Relaxed crystal structures

LaCuS2 (P21/c), relaxed in r2SCAN+rVV10:
{"group": "P2_1/c", "cell": {"a": 6.57, "b": 7.289, "c": 6.893, "beta": 98.06}, "sites": [["La", "4e", 0.3107, 0.0536, 0.1986], ["Cu", "4e", 0.073, 0.661, 0.0519], ["S", "4e", 0.087, 0.3846, 0.2748], ["S", "4e", 0.5928, 0.2743, -0.0007]]}

LaAuO2 (R-3m), relaxed in r2SCAN+rVV10:
{"group": "R-3m", "cell": {"a": 3.864, "c": 17.787}, "sites": [["La", "3a", 0, 0, 0], ["Au", "3b", 0, 0, 0.5], ["O", "6c", 0, 0, 0.3878]]}

CuAcO2 (R-3m), relaxed in r2SCAN+rVV10:
{"group": "R-3m", "cell": {"a": 4.012, "c": 16.848}, "sites": [["Ac", "3a", 0, 0, 0], ["Cu", "3b", 0, 0, 0.5], ["O", "6c", 0, 0, 0.3939]]}

CuAcO2 (Pnma), relaxed in r2SCAN+rVV10:
{"group": "Pnma", "cell": {"a": 12.289, "b": 3.965, "c": 5.876}, "sites": [["Ac", "4c", 0.1395, 0.25, 0.9463], ["Cu", "4c", 0.9007, 0.25, 0.5548], ["O", "4c", 0.8142, 0.25, 0.3034], ["O", "4c", 0.943, 0.25, 0.8472]]}

AuAcO2 (R-3m), relaxed in r2SCAN+rVV10:
{"group": "R-3m", "cell": {"a": 4.038, "c": 17.761}, "sites": [["Ac", "3a", 0, 0, 0], ["Au", "3b", 0, 0, 0.5], ["O", "6c", 0, 0, 0.3877]]}
